Relaxed crystal structures

Zr2ZnAs (P21/m), relaxed in r2SCAN:
{"group": "P2_1/m", "cell": {"a": 5.408, "b": 3.806, "c": 7.716, "beta": 110.59}, "sites": [["Zr", "2e", 0.2093, 0.25, 0.4321], ["Zr", "2e", 0.2176, 0.25, 0.9243], ["Zn", "2e", 0.6794, 0.25, 0.794], ["As", "2e", 0.6569, 0.25, 0.2917]]}

Zr2ZnAs (P4/nmm), relaxed in r2SCAN:
{"group": "P4/nmm", "origin": 2, "cell": {"a": 3.753, "c": 12.349}, "sites": [["Zn", "2a", 0.75, 0.25, 0], ["Zr", "2c", 0.25, 0.25, 0.1736], ["As", "2c", 0.25, 0.25, 0.3874], ["Zr", "2c", 0.25, 0.25, 0.6023]]}

La2GaAs (Cmcm), relaxed in r2SCAN:
{"group": "Cmcm", "cell": {"a": 4.455, "b": 24.799, "c": 4.303}, "sites": [["La", "4c", 0, 0.0659, 0.25], ["La", "4c", 0, 0.3112, 0.25], ["Ga", "4c", 0, 0.4684, 0.25], ["As", "4c", 0, 0.1884, 0.25]]}

KBa2As (P-3m1), relaxed in r2SCAN:
{"group": "P-3m1", "cell": {"a": 4.771, "c": 11.991}, "sites": [["K", "1a", 0, 0, 0], ["Ba", "2d", "1/3", "2/3", 0.3556], ["As", "1b", 0, 0, 0.5]]}
